Relaxed point defects in TbNi4Cu (Cmmm)

Each is one defect in a periodic cell, named by the atoms that it adds and removes. Nearby atoms may have rearranged, and its site needn't be the most stable one. Unless it was free, the lattice is the bulk crystal's, which may come from another functional.

One interstitial H atom (Cu2HNi8Tb2, net moment 1.1 μB), relaxed in r2SCAN with the lattice free:
13
Lattice="-4.9164 -0.0324 0 -7.3461 4.1834 -3.9367 7.3461 -4.1834 -3.9368" pbc="T T T"
Ni -6.149 1.97 -5.955
Cu -2.484 -0.121 -5.922
Ni -3.691 1.987 -5.847
Ni 4.687 -2.891 -3.967
Ni 2.623 -1.503 -3.967
Tb 0.063 -0.074 -3.954
Tb -7.445 4.047 -3.954
Ni -2.365 1.319 -3.95
Ni -5.017 2.654 -3.95
H 1.197 -2.213 -3.689
Ni -3.691 1.987 -2.059
Cu -2.469 -0.122 -1.985
Ni -6.149 1.97 -1.943
